Relaxed point defects in AgAsYBr5Ca2 (P-3m1)

Each is one defect in a periodic cell, named by the atoms that it adds and removes. Nearby atoms may have rearranged, and its site needn't be the most stable one. Unless it was free, the lattice is the bulk crystal's, which may come from another functional.

One Br vacancy (Ag14As14Br69Ca28Y14, net moment 1 μB), relaxed in r2SCAN+rVV10:
139
Lattice="-10.5643 -3.6596 0 8.4514 -7.3192 0 0 0 38.096" pbc="T T T"
Ag 0 -9.759 0.857
Ag -6.35 -6.099 0.856
Ag -2.117 -6.108 0.855
Ag 2.119 -6.109 0.856
Ag 6.344 -6.089 0.856
Ag -4.231 -2.432 0.855
Ag 0.009 -2.439 0.855
As -2.106 -8.541 1.926
As 2.108 -8.543 1.926
As -8.453 -4.873 1.926
As -4.231 -4.878 1.898
As 0.001 -4.885 1.898
As 4.226 -4.879 1.91
As -2.109 -1.216 1.898
Y -4.223 -7.318 3.289
Y 0.001 -7.301 3.289
Y 4.225 -7.322 3.289
Y -6.324 -3.67 3.289
Y -2.113 -3.66 3.279
Y 2.111 -3.658 3.289
Y -0.016 -0.008 3.289
Br -6.335 -6.096 5.038
Br -2.107 -6.093 5.034
Br 2.108 -6.098 5.038
Br 6.34 -6.104 5.038
Br -4.223 -2.448 5.034
Br -0.009 -2.438 5.034
Br -2.101 -8.545 8.096
Br 2.101 -8.546 8.096
Br -8.452 -4.866 8.096
Br -4.222 -4.877 8.111
Br -0.004 -4.877 8.111
Br 4.226 -4.879 8.101
Br -2.113 -1.225 8.111
Ca -4.222 -7.322 9.655
Ca 0.001 -7.319 9.666
Ca 4.221 -7.321 9.655
Ca -6.339 -3.66 9.666
Ca -2.113 -3.66 9.676
Ca 2.114 -3.655 9.655
Ca 0 0 9.666
Br 0 -9.759 11.225
Br -6.337 -6.103 11.217
Br -2.115 -6.106 11.225
Br 2.115 -6.096 11.217
Br 6.335 -6.099 11.217
Br -4.23 -2.435 11.225
Br 0.007 -2.438 11.225
Br -2.113 -8.54 14.354
Br 2.113 -8.539 14.354
Br -8.451 -4.879 14.354
Br -4.226 -4.879 14.354
Br 0 -4.88 14.354
Br 4.226 -4.879 14.353
Br -2.113 -1.22 14.354
Ca -4.226 -7.319 15.913
Ca 0 -7.319 15.914
Ca 4.226 -7.319 15.913
Ca -6.338 -3.659 15.914
Ca -2.113 -3.66 15.914
Ca 2.113 -3.66 15.913
Ca 0 0 15.914
Br 0 -9.759 17.473
Br -6.339 -6.099 17.473
Br -2.113 -6.099 17.473
Br 2.113 -6.099 17.473
Br 6.339 -6.099 17.473
Br -4.225 -2.439 17.473
Br 0 -2.44 17.473
Br -2.113 -8.539 20.611
Br 2.113 -8.539 20.611
Br -8.451 -4.879 20.611
Br -4.226 -4.879 20.611
Br 0 -4.879 20.611
Br 4.226 -4.879 20.611
Br -2.113 -1.22 20.611
Ca -4.226 -7.319 22.17
Ca 0 -7.319 22.171
Ca 4.226 -7.319 22.17
Ca -6.339 -3.66 22.171
Ca -2.113 -3.66 22.171
Ca 2.113 -3.66 22.17
Ca 0 0 22.171
Br 0 -9.759 23.729
Br -6.339 -6.099 23.729
Br -2.113 -6.099 23.729
Br 2.113 -6.099 23.729
Br 6.339 -6.099 23.729
Br -4.226 -2.44 23.729
Br 0 -2.44 23.729
Br -2.113 -8.539 26.862
Br 2.113 -8.539 26.862
Br -8.451 -4.879 26.862
Br -4.226 -4.879 26.863
Br 0 -4.879 26.863
Br 4.226 -4.879 26.862
Br -2.113 -1.22 26.863
Ca -4.226 -7.319 28.422
Ca 0 -7.319 28.422
Ca 4.226 -7.319 28.422
Ca -6.339 -3.66 28.422
Ca -2.113 -3.66 28.422
Ca 2.113 -3.66 28.422
Ca 0 0 28.422
Br 0 -9.759 29.98
Br -6.339 -6.099 29.98
Br -2.113 -6.099 29.981
Br 2.113 -6.099 29.98
Br 6.339 -6.099 29.98
Br -4.226 -2.44 29.981
Br 0 -2.44 29.981
Br -2.113 -8.539 33.074
Br 2.112 -8.539 33.074
Br -8.451 -4.879 33.074
Br -4.226 -4.88 33.075
Br 0 -4.879 33.075
Br 4.226 -4.879 33.075
Br -2.113 -1.22 33.075
Y -4.226 -7.319 34.821
Y 0 -7.32 34.821
Y 4.226 -7.319 34.821
Y -6.34 -3.66 34.821
Y -2.113 -3.66 34.821
Y 2.113 -3.66 34.821
Y 0 0.001 34.821
As 0 -9.759 36.206
As -6.34 -6.099 36.206
As -2.112 -6.1 36.205
As 2.113 -6.101 36.206
As 6.339 -6.098 36.206
As -4.227 -2.44 36.205
As 0 -2.439 36.205
Ag -2.111 -8.54 37.261
Ag 2.111 -8.54 37.261
Ag -8.452 -4.877 37.261
Ag -4.226 -4.88 37.253
Ag 0.001 -4.88 37.253
Ag 4.226 -4.879 37.258
Ag -2.113 -1.219 37.253
